Relaxed structures from a DFT study of a recoiling Ge atom in SiGe (F-43m); bonded to 4 Si, 144-atom cell at 0 K, 68° from pointing at a bonded neighbour, on a line that passes 2.1 Å from the Si atom 4.1 Å ahead

They can include metastable forms, forms that only their symmetry keeps from distorting, and reference structures, such as a clean host or a free molecule. Many lattices were held, and may come from another functional. Learned potentials proposed many of the starting structures, and made any amorphous part.

A supercell after a recoil (72 Ge and 72 Si atoms), relaxed in r2SCAN:
144
Lattice="11.1062 -8.3296 -8.3296 11.1062 -8.3296 8.3296 -11.1062 -8.3296 8.3296" pbc="T T T"
Ge 9.829 -9.644 -6.846
Si 8.42 -8.26 -5.481
Si 11.258 -11.01 -5.447
Ge 15.325 -12.432 -4.105
Ge 7.026 -9.64 -4.09
Ge 9.866 -12.375 -4.049
Ge 12.71 -9.682 -4.014
Si 5.608 -13.796 -2.681
Si 11.263 -13.771 -2.684
Si 16.726 -13.814 -2.731
Si 8.415 -11.022 -2.694
Si 5.624 -8.26 -2.71
Si 14.342 -10.867 -2.558
Ge 12.718 -12.333 -1.361
Ge 4.236 -15.222 -1.314
Ge 9.828 -15.165 -1.319
Ge 15.342 -15.199 -1.325
Ge 7.024 -12.416 -1.31
Ge 4.235 -9.652 -1.327
Ge 9.834 -9.647 -1.323
Ge 7.018 -6.88 -1.32
Ge 4.226 -4.106 -1.314
Si 11.258 -11.029 0.043
Si 0.078 -5.474 0.036
Si 0.043 -16.564 0.06
Si 5.635 -16.605 0.07
Si 11.145 -16.591 0.092
Si 16.741 -16.587 0.053
Si 2.845 -13.822 0.063
Si 8.42 -13.803 0.07
Si 13.951 -13.818 0.076
Si 0.064 -11.063 0.061
Si 5.621 -11.035 0.069
Si 2.844 -8.266 0.06
Si 8.42 -8.27 0.056
Si 5.625 -5.493 0.065
Si 2.839 -2.701 0.064
Ge 12.73 -9.619 1.333
Ge 15.341 -17.97 1.438
Ge 1.447 -15.201 1.445
Ge 7.02 -15.2 1.45
Ge -1.356 -12.433 1.435
Ge 4.235 -12.434 1.45
Ge 9.829 -12.404 1.434
Ge 15.358 -12.434 1.445
Ge 1.455 -9.662 1.437
Ge 7.017 -9.646 1.448
Ge -1.268 -6.9 1.427
Ge 4.233 -6.878 1.448
Ge 4.235 -17.984 1.457
Ge 9.739 -17.981 1.486
Ge 12.552 -15.208 1.453
Ge 18.126 -15.207 1.456
Ge 1.46 -4.101 1.453
Si 5.621 -19.392 2.84
Si 11.149 -19.371 2.845
Si 2.843 -16.577 2.834
Si 13.95 -16.59 2.836
Si 0.051 -13.811 2.827
Si 5.626 -13.822 2.835
Si 11.155 -13.829 2.846
Si 16.734 -13.823 2.836
Si 13.92 -11.091 2.821
Si -2.757 -11.045 2.812
Si 2.845 -11.042 2.833
Si 8.422 -11.032 2.825
Si 5.625 -8.259 2.834
Si 2.846 -5.492 2.834
Si 16.712 -19.338 2.862
Si 8.31 -16.616 2.896
Si 0.079 -8.29 2.853
Si -2.646 -5.438 2.888
Ge 9.746 -20.754 4.232
Ge 15.339 -20.753 4.235
Ge 12.562 -17.989 4.215
Ge -1.281 -15.221 4.246
Ge 4.247 -15.212 4.225
Ge 9.748 -15.223 4.223
Ge 15.344 -15.207 4.224
Ge -4.091 -12.45 4.233
Ge 1.432 -12.412 4.208
Ge 7.013 -12.424 4.205
Ge 12.541 -12.45 4.24
Ge -1.353 -9.659 4.208
Ge 4.226 -9.64 4.22
Ge 9.834 -9.646 4.187
Ge 1.461 -6.873 4.225
Ge 7.018 -6.876 4.219
Ge 6.838 -17.943 4.328
Ge -4.092 -6.874 4.31
Si 11.15 -22.14 5.614
Si 8.294 -19.382 5.602
Si 13.945 -19.364 5.619
Si 0.148 -16.609 5.623
Si 11.17 -16.594 5.595
Si -2.685 -13.833 5.621
Si 2.81 -13.832 5.565
Si 8.342 -13.85 5.613
Si 13.953 -13.823 5.614
Si -5.469 -11.063 5.635
Si 11.159 -11.052 5.614
Si 0.05 -11.041 5.606
Si 5.635 -11.022 5.593
Si -2.671 -8.264 5.648
Si 2.84 -8.262 5.627
Si 8.425 -8.26 5.583
Si 5.118 -16.83 5.807
Ge 9.808 -18.063 6.924
Ge 6.833 -15.318 6.868
Ge 4.148 -12.366 6.919
Ge 9.741 -23.5 7.005
Ge 12.565 -20.77 6.995
Ge 6.845 -20.659 7.045
Ge 1.618 -15.319 7.035
Ge 12.562 -15.217 6.995
Ge -1.276 -12.469 7.009
Ge 9.753 -12.45 6.993
Ge -4.076 -9.666 7.017
Ge 12.53 -9.651 7.018
Ge 1.422 -9.638 7.008
Ge 7.03 -9.64 6.988
Si 3.311 -16.835 8.139
Si 5.141 -19.184 8.169
Si 8.387 -16.691 8.299
Si 5.537 -13.738 8.33
Si 8.314 -22.092 8.37
Si 0.15 -13.886 8.369
Si -2.683 -11.074 8.394
Si 2.816 -11.021 8.397
Si 8.437 -11.008 8.387
Ge 6.843 -18.118 9.677
Ge 6.951 -15.241 9.739
Ge -1.282 -15.22 9.765
Ge 4.117 -15.225 9.762
Ge -4.086 -12.439 9.778
Ge 1.438 -12.43 9.78
Ge 7.016 -12.343 9.781
Si 0.153 -16.615 11.096
Si 5.539 -16.657 11.245
Si -2.692 -13.837 11.15
Si 2.819 -13.793 11.195
Ge 4.152 -18.068 12.618
Ge 1.439 -15.208 12.557
Si 2.818 -16.591 13.964
